Relaxed structures: amorphous Nb69Hf23Ta8 oxide

A learned potential made each cell by melting and quenching, and DFT then relaxed it at 0 K.

A cell of the glass, with its volume free (Hf7Nb20O69Ta2), relaxed in r2SCAN+rVV10:
98
Lattice="11.3572 0 0 0 11.3572 0 0 0 11.3572" pbc="T T T"
O 8.269 2.234 0.145
O 0.245 6.121 0.12
Nb 7.28 6.588 0.112
Hf 6.519 9.805 0.137
O 8.354 10.814 0.079
O 10.635 9.241 0.305
O 10.885 0.748 0.488
Nb 6.532 2.366 0.568
O 4.102 4.234 0.718
O 6.174 0.436 0.921
O 2.013 8.512 0.997
O 6.823 4.325 1.172
O 6.037 7.946 1.244
Hf 10.062 2.336 1.272
Nb 3.816 8.429 1.279
O 8.319 6.98 1.614
O 3.78 6.612 1.878
O 7.253 9.838 2.176
Nb 3.577 4.785 2.427
O 8.967 0.919 2.518
O 6.493 2.175 2.554
O 9.019 3.732 2.644
Nb 7.305 0.316 2.71
O 2.311 3.344 2.786
O 3.929 9.563 2.764
O 11.192 2.451 3.021
Nb 7.25 7.87 3.024
Nb 7.039 4.217 3.14
O 5.084 4.371 3.365
O 7.254 5.97 3.639
O 3.441 1.251 3.813
O 2.515 5.659 3.967
O 5.672 8.189 3.959
Nb 1.57 2.239 4.11
O 1 0.391 4.257
O 8.316 8.66 4.257
Nb 9.813 3.214 4.415
O 2.149 8.447 4.547
O 7.136 0.031 4.584
O 7.662 3.208 4.645
Nb 3.994 8.923 4.594
O 0.396 3.442 5.183
O 9.451 1.705 5.417
O 5.388 2.442 5.421
Nb 1.992 6.673 5.397
O 10.278 9.918 5.36
Nb 4.05 1.204 5.532
O 9.572 4.618 5.622
O 0.202 6.46 5.618
O 4.118 10.484 5.581
O 4.157 7.332 5.741
Nb 0.474 10.718 5.747
Hf 7.221 1.635 5.96
O 2.465 2.077 5.968
Hf 8.32 9.704 5.974
O 6.591 5.444 6.44
Hf 11.238 4.761 6.82
O 2.073 5.075 6.758
O 6.463 9.102 6.831
O 1.691 9.823 6.854
O 8.342 0.124 6.992
O 11.268 0.493 7.044
O 5.647 0.602 6.996
O 9.067 8.2 7.033
Hf 5.61 7.121 7.242
O 2.144 7.464 7.362
O 8.068 2.793 7.457
Nb 9.755 1.514 7.715
O 10.801 3.01 7.748
Nb 7.697 4.786 7.75
Nb 5.363 10.373 8.032
O 9.538 5.312 8.181
O 4.467 8.534 8.274
O 4.438 5.839 8.36
O 7.275 6.816 8.433
Ta 2.495 9.125 8.448
Ta 2.482 5.836 8.517
O 3.555 10.774 8.496
O 0.62 5.198 8.822
Nb 8.947 7.936 8.858
O 6.525 4.346 9.077
O 9.347 9.691 9.181
O 9.853 0.92 9.401
O 10.591 7.338 9.522
O 6.335 10.534 9.534
O 1.132 9.615 9.63
O 2.995 4.344 9.688
O 2.361 7.36 9.757
Nb 4.793 4.488 10.173
Nb 10.592 5.232 10.235
O 5.372 2.653 10.478
O 7.611 8.239 10.544
O 8.7 5.711 10.609
O 5.505 6.094 10.85
Nb 10.004 10.78 10.8
Hf 0.686 8.073 10.942
O 10.591 3.633 11.146
O 4.512 9.45 11.242

A cell of the glass, with its volume free (Hf7Nb20O69Ta2), relaxed in r2SCAN+rVV10:
98
Lattice="11.0048 0 0 0 11.0048 0 0 0 11.0048" pbc="T T T"
O 6.025 7.193 0.134
Nb 7.541 5.934 0.226
Nb 4.258 6.108 0.223
O 3.639 2.062 0.42
Nb 5.293 3.024 0.425
O 4.758 10.388 0.396
O 7.152 9.393 0.587
Nb 3.042 0.064 0.869
O 9.065 1.643 0.906
O 8.656 7.156 0.974
O 1.324 3.729 1.069
O 1.066 0.941 1.328
O 3.931 4.381 1.261
Nb 10.368 0.4 1.564
O 2.6 9.556 1.766
O 7.072 5.104 1.86
O 3.989 6.998 1.874
O 6.094 2.62 1.988
Hf 8.103 8.7 2.241
Nb 2.594 3.09 2.25
O 10.04 9.575 2.368
O 3.216 1.228 2.698
O 1.145 7.699 2.886
Nb 3.015 8.07 3.061
O 9.302 3.44 3.255
Hf 7.314 3.751 3.317
O 6.712 7.64 3.296
O 7.662 10.362 3.409
O 9.885 0.958 3.484
O 1.128 2.612 3.527
O 3.064 4.343 3.591
O 9.191 7.674 3.878
Nb 0.047 8.82 3.983
O 3.955 9.378 3.97
O 1.283 10.171 4.114
O 5.472 3.921 4.349
Hf 3.155 0.158 4.496
Nb 10.588 2.919 4.475
O 3.248 6.862 4.548
O 7.253 2.015 4.605
Ta 8.441 0.422 4.688
O 7.837 5.142 4.708
Nb 7.635 6.954 4.747
O 5.148 0.608 4.785
O 10.844 4.764 4.933
Nb 3.975 5.21 5.058
O 3.342 2.141 5.348
O 9.749 9.855 5.27
O 0.63 7.638 5.411
Nb 5.315 2.292 5.481
O 5.569 6.354 5.627
O 9.621 1.806 5.813
O 2.232 5.056 6.127
Nb 0.377 5.974 6.275
O 7.363 8.072 6.292
O 0.851 2.646 6.436
O 7.678 10.719 6.425
O 2.737 10.83 6.421
O 5.219 9.586 6.535
O 4.39 3.972 6.599
O 9.627 7.093 6.704
Nb 5.295 7.771 7.008
Hf 9.034 9.123 7.008
Nb 2.565 3.223 7.052
O 5.918 1.708 7.222
O 10.244 4.899 7.568
O 3.648 7.251 7.582
Nb 6.135 10.892 7.632
Hf 10.388 1.724 7.762
O 9.964 10.707 7.891
O 3.419 1.841 8.096
O 0.994 6.595 8.079
Nb 2.794 0.069 8.235
O 1.875 9.214 8.222
O 0.989 0.747 8.55
O 8.507 1.914 8.468
O 1.977 3.892 8.661
Ta 9.759 6.407 8.696
O 6.056 7.99 8.662
O 9.853 8.385 8.804
O 4.563 10.45 8.835
O 7.065 10.292 9.132
Nb 2.264 7.573 9.193
O 8.019 6.223 9.276
Hf 0.207 9.883 9.403
O 10.533 2.785 9.672
Hf 0.834 4.239 10.226
O 3.936 7.931 10.246
O 6.553 2.151 10.32
Nb 8.496 2.433 10.264
O 10.61 5.743 10.252
O 2.597 5.797 10.33
Nb 5.804 9.161 10.345
O 2.214 10.678 10.278
O 1.034 8.213 10.372
O 5.606 4.811 10.542
O 8.37 4.171 10.754
O 10.17 10.507 10.935

A cell of the glass, with its volume free (Hf6Nb21O72Ta3), relaxed in r2SCAN+rVV10:
102
Lattice="11.4743 0 0 0 11.4743 0 0 0 11.4743" pbc="T T T"
O 1.217 6.67 0.032
O 3.044 9.914 0.14
Nb 6.848 1.571 0.328
O 9.781 4.962 0.316
O 8.262 0.273 0.482
O 7.462 3.34 0.5
Nb 2.26 8.195 0.658
Hf 1.61 11.334 0.824
Nb 0.12 5.201 1.042
O 0.755 9.383 1.088
Nb 10.108 8.972 1.258
O 0.408 3.38 1.46
O 8.248 8.327 1.499
O 10.767 7.27 1.616
Nb 8.72 4.216 1.672
O 0.05 0.637 1.855
O 5.97 1.286 1.862
O 3.217 7.546 2.024
O 2.792 0.174 2.377
O 9.43 2.637 2.401
O 7.751 5.608 2.484
O 1.323 5.8 2.536
O 10.4 5.067 2.735
O 4.756 5.156 2.794
O 9.98 9.923 2.801
Ta 11.114 1.942 3.102
Nb 7.86 7.679 3.241
O 6.887 3.29 3.312
Nb 3.147 5.887 3.402
O 7.736 0.428 3.556
Nb 11.21 6.499 3.843
O 0.85 8.091 3.792
Nb 6.055 1.519 3.906
O 1.399 2.122 3.924
O 4.26 2.23 3.96
Nb 6.302 4.959 3.968
O 6.317 6.947 3.965
Nb 3.25 0.593 4.12
O 9.415 7.123 4.076
O 4.952 11.324 4.174
O 7.756 9.25 4.252
O 10.375 0.733 4.382
O 2.75 4.42 4.382
Nb 8.873 10.8 4.409
O 1.875 10.611 4.649
O 10.637 3.285 4.769
O 3.539 7.023 4.809
O 0.535 5.41 5.05
O 8.119 5.026 5.186
Nb 0.929 9.202 5.313
Hf 1.252 3.517 5.416
O 6.666 1.822 5.611
O 5.619 4.679 5.673
O 10.743 10.078 5.682
O 11.029 7.499 6.001
Ta 9.341 3.852 6.087
O 3.097 0.83 6.162
O 8.541 11.338 6.17
O 0.577 1.757 6.442
O 2.154 8.483 6.525
O 5.697 7.107 6.605
Hf 10.553 0.398 6.696
Nb 3.832 7.363 6.72
O 9.399 2.088 6.932
O 2.515 3.349 6.978
O 10.452 4.871 7.112
Nb 6.88 5.611 7.115
O 7.74 3.784 7.327
Hf 7.403 1.664 7.496
Nb 2.069 1.21 7.629
Ta 10.449 6.865 7.609
O 3.221 5.958 7.742
O 8.488 6.543 7.65
O 6.165 0.051 7.837
O 0.749 11.06 7.759
O 4.221 8.634 8.093
Hf 4.121 3.867 8.189
O 5.675 2.457 8.263
O 5.785 5.155 8.461
O 10.43 8.564 8.542
O 0.508 6.368 8.589
O 3.175 11.124 8.693
O 9.907 11.364 8.654
O 3.41 1.987 8.815
Nb 4.919 0.678 9.019
O 0.833 2.238 8.977
Nb 11.395 10.019 9.29
O 8.004 1.359 9.634
O 1.515 9.207 9.622
Nb 3.637 9.468 9.638
Hf 2.077 5.96 9.73
O 3.312 4.451 9.842
O 5.16 10.388 10.056
Nb 9.473 0.515 10.49
O 3.28 7.591 10.456
O 0.222 0.054 10.592
O 5.365 1.452 10.707
Nb 0.668 2.53 10.748
O 0.801 4.468 10.695
O 10.251 2.144 10.995
O 9.967 9.856 10.96
O 2.109 1.634 11.47

A cell of the glass, with its volume free (Hf7Nb20O69Ta2), relaxed in r2SCAN+rVV10:
98
Lattice="11.1857 0 0 0 11.1857 0 0 0 11.1857" pbc="T T T"
O 2.745 8.826 0.107
O 8.323 8.195 0.321
O 5.237 2.864 0.434
O 2.23 3.694 0.443
O 11.047 5.561 0.489
O 5.407 8.014 0.707
Nb 6.62 1.674 0.771
Nb 3.639 7.41 0.904
O 7.925 10.763 0.984
O 10.534 9.433 1.146
Ta 7.09 7.18 1.155
O 7.965 2.701 1.437
O 10.539 3.021 1.593
Hf 0.93 4.424 1.833
O 5.15 5.366 1.756
O 2.35 6.207 1.815
O 6.044 0.523 2.192
O 8.14 6.366 2.484
O 3.865 7.967 2.885
O 6.737 8.548 2.909
O 0.264 0.15 3.04
O 1.153 8.393 2.995
Nb 10.917 9.565 3.076
Nb 7.423 10.721 3.11
O 1.243 3.013 3.316
O 8.717 0.871 3.416
Hf 10.477 1.99 3.388
O 0.57 5.681 3.43
O 9 9.322 3.442
Nb 5.221 4.851 3.555
Nb 2.399 7.006 3.717
O 6.863 3.899 3.763
O 4.252 3.149 3.964
O 3.217 5.275 4.122
Hf 8.193 7.437 4.17
O 5.949 6.448 4.251
O 9.775 3.643 4.467
O 10.222 7.357 4.525
O 6.299 10.51 4.506
Hf 5.446 8.581 4.607
Nb 2.585 3.326 4.881
Ta 10.705 5.286 4.994
O 2.324 9.891 4.985
O 8.594 5.663 5.152
O 11.029 9.744 5.188
O 10.741 1.24 5.348
O 2.199 1.471 5.311
O 3.834 7.491 5.283
O 1.515 7.37 5.437
Nb 7.7 3.997 5.486
O 0.998 4.276 5.581
O 7.067 8.273 5.786
Nb 1.212 11.177 5.826
O 8.12 2.244 6.056
O 5.976 4.161 6.196
Nb 10.914 8.021 6.32
O 4.581 9.636 6.271
Nb 2.821 8.65 6.42
O 3.312 3.615 6.613
Nb 9.361 0.986 6.748
O 10.766 6.155 6.726
O 8.336 10.721 6.803
O 9.348 8.403 7.111
O 2.522 10.671 7.31
O 8.276 4.639 7.422
O 0.009 0.12 7.451
O 1.07 8.684 7.528
O 5.023 1.371 7.707
Hf 4.906 3.339 7.687
Nb 7.622 8.891 7.826
Nb 4.491 10.786 7.941
O 3.447 8.358 8.267
O 6.123 9.955 8.345
O 9.664 1.751 8.466
O 7.156 7.226 8.47
O 1.868 1.747 8.864
O 6.129 4.441 9.012
O 1.072 4.887 9.012
Nb 7.91 5.398 9.012
Nb 0.149 0.946 9.227
O 9.5 6.623 9.312
O 8.677 9.596 9.321
O 3.79 3.708 9.395
Nb 2.2 9.185 9.49
O 3.68 10.594 9.599
Nb 1.928 3.429 9.819
O 0.858 10.455 9.806
Nb 11.139 6.144 9.949
O 0.983 7.651 9.916
O 8.957 4.234 10.089
O 0.114 2.669 10.272
O 7.582 1.587 10.373
O 3.776 6.156 10.702
O 10.063 0.559 10.771
Hf 5.122 4.689 10.824
O 6.876 5.81 10.982
Hf 9.332 2.566 11.052
Nb 9.186 9.977 11.126

A cell of the glass, with its volume free (Hf7Nb20O69Ta2), relaxed in r2SCAN+rVV10:
98
Lattice="11.2458 0 0 0 11.2458 0 0 0 11.2458" pbc="T T T"
Nb 9.356 2.683 0.23
O 0.175 6.681 0.499
O 2.369 4.457 0.596
Nb 1.904 6.227 0.905
O 7.29 9.896 1.226
O 3.788 0.318 1.326
O 8.675 1.103 1.324
O 10.854 2.934 1.445
O 7.952 3.693 1.447
O 8.992 6.543 1.479
O 5.985 1.472 1.791
O 6.193 6.013 1.885
Nb 8.656 8.538 1.862
O 10.387 8.99 2.106
O 2.652 7.212 2.323
Nb 7.927 5.236 2.367
Ta 7.438 0.382 2.479
O 4.776 8.467 2.837
O 0.202 0.069 2.956
Nb 11.149 3.927 2.998
O 1.17 5.315 2.96
Hf 4.436 1.248 3.215
O 2.586 2.145 3.185
O 7.6 7.799 3.333
Nb 5.6 6.99 3.407
O 8.581 10.116 3.376
O 9.552 4.733 3.452
O 5.761 10.841 3.549
O 7.937 1.439 3.952
O 0.443 8.025 3.995
Nb 10.697 9.8 3.97
Nb 1.421 0.987 4.077
Nb 1.948 7.015 4.139
O 3.123 11.143 4.112
O 0.174 2.611 4.196
O 7.093 5.349 4.178
O 4.276 6.038 4.375
Hf 4.407 9.667 4.624
O 5.095 1.965 4.934
O 2.942 8.367 4.906
O 5.899 8.201 5.093
O 9.542 8.676 5.148
Nb 7.616 9.092 5.14
O 0.783 10.299 5.203
O 9.932 0.216 5.294
O 2.08 5.911 5.743
O 7.289 10.823 5.749
Nb 8.308 1.22 5.831
O 8.578 3.178 5.775
O 1.297 1.338 5.957
Ta 7.729 4.803 5.961
O 5.788 4.392 6.184
O 8.958 6.187 6.16
Hf 4.029 5.479 6.346
O 3.286 3.618 6.561
O 4.51 10.2 6.601
Hf 5.015 2.49 6.843
O 7.77 8.471 6.875
O 0.162 7.136 6.952
Nb 11.18 11.217 6.953
O 0.578 3.976 7.077
Nb 9.621 7.834 7.153
O 6.907 1.632 7.37
O 9.384 0.971 7.491
O 10.391 9.636 7.496
O 3.475 1.315 7.564
Nb 1.768 2.512 7.573
O 5.063 6.832 7.552
O 1.684 10.403 7.597
Nb 1.06 5.679 7.722
O 7.629 4.737 7.921
Nb 3.417 10.561 8.052
O 0.538 1.279 8.288
O 2.953 5.782 8.295
O 5.107 3.593 8.701
O 9.351 7.279 8.848
O 3.419 8.783 8.872
Hf 8.016 1.049 9.055
O 8.177 10.246 9.067
O 2.175 3.316 9.188
Nb 4.414 7.26 9.225
O 0.168 5.804 9.276
Nb 6.772 4.468 9.515
O 3.997 0.077 9.773
O 5.874 8.408 9.949
O 9.66 1.452 10.141
O 7.511 2.801 10.143
O 5.204 5.608 10.123
Hf 3.547 4.331 10.181
O 6.569 0.209 10.508
O 7.743 5.705 10.482
Nb 7.254 9.533 10.463
Hf 9.745 6.294 10.582
O 9.837 4.298 10.713
O 3.021 6.685 10.674
O 4.411 2.763 11.118
O 8.671 8.371 11.124
Nb 4.793 0.965 11.237

A cell of the glass, with its volume free (Hf6Nb21O72Ta3), relaxed in r2SCAN+rVV10:
102
Lattice="11.2545 0 0 0 11.2545 0 0 0 11.2545" pbc="T T T"
O 9.066 11.015 0.089
O 0.308 6.457 0.51
O 4.291 10.219 0.505
Nb 5.78 2.912 0.644
O 4.163 4.185 0.733
O 7.446 1.913 0.816
Nb 9.594 6.353 0.839
O 7.842 6.946 0.915
O 6.994 9.641 1.083
O 2.119 0.377 1.292
Nb 4.43 5.905 1.273
O 1.265 9.155 1.293
O 2.792 6.831 1.427
Ta 7.723 0.149 1.481
O 5.281 7.886 1.56
O 9.253 4.801 1.906
Nb 1.069 7.444 1.881
Ta 5.131 9.714 2.085
O 5.925 0.23 2.236
O 6.082 5.529 2.246
O 10.299 7.324 2.445
O 5.641 2.838 2.686
Hf 1.556 10.518 2.818
O 8.586 11.015 3.121
O 11.098 0.224 3.202
O 3.849 5.348 3.187
O 3.588 9.874 3.265
O 10.595 2.897 3.359
O 8.164 2.184 3.608
Nb 9.218 4.213 3.709
O 1.287 6.257 3.692
O 0.721 8.751 3.737
O 2.577 0.758 3.974
O 6.067 9.451 4.013
Nb 9.901 1.29 4.123
Nb 5.718 5.573 4.12
O 7.338 4.366 4.265
Nb 6.259 2.517 4.406
O 9.813 5.809 4.426
Nb 10.527 7.692 4.447
O 2.036 3.547 4.602
Nb 2.578 5.341 4.611
O 9.022 8.779 4.638
O 6.454 0.504 4.75
Nb 7.661 10.172 4.869
O 6.761 6.916 5.043
Hf 4.371 10.987 4.975
O 5.1 4.137 5.128
O 4.264 6.699 5.097
O 4.514 1.806 5.278
Nb 2.011 1.777 5.452
O 9.413 3.197 5.531
O 8.974 0.275 5.636
O 0.142 1.404 5.627
Nb 5.465 7.815 6.148
O 4.189 9.213 6.112
O 11.183 7.339 6.155
O 2.723 0.102 6.315
O 11.018 9.943 6.413
O 6.838 2.626 6.451
O 2.235 5.698 6.463
O 6.965 9.419 6.526
O 2.825 2.653 7.018
O 5.177 11.253 6.956
Nb 8.531 3.426 7.143
Hf 10.261 0.284 7.382
Hf 4.979 2.061 7.389
O 9.729 4.981 7.521
O 5.446 6.83 7.658
Nb 0.196 8.582 7.65
O 2.019 8.847 7.675
O 9.3 2.08 8.044
Hf 3.399 10.303 7.994
O 7.37 4.86 8.074
O 0.644 1.165 8.249
Nb 1.948 5.707 8.316
O 9.503 7.917 8.318
Nb 6.605 10.599 8.289
O 8.608 10.742 8.261
O 4.98 3.787 8.355
Nb 8.908 6.164 8.722
O 3.622 1.105 8.78
O 6.375 1.076 8.784
Nb 1.934 2.276 8.824
O 1.234 4.054 8.81
O 0.704 6.94 8.832
O 5.071 9.604 8.909
O 10.912 10.064 8.961
Ta 5.646 5.359 9.132
O 3.581 5.781 9.099
O 7.202 6.742 9.524
O 7.372 9.385 9.799
O 2.425 10.452 9.815
Nb 9.313 9.7 10.008
O 9.53 5.512 10.331
O 2.103 2.071 10.631
O 6.337 4.134 10.582
O 5.153 6.479 10.785
Nb 3.134 0.385 11.017
O 9.675 8.256 11.024
Hf 6.582 7.965 11.097
O 4.765 1.596 11.211
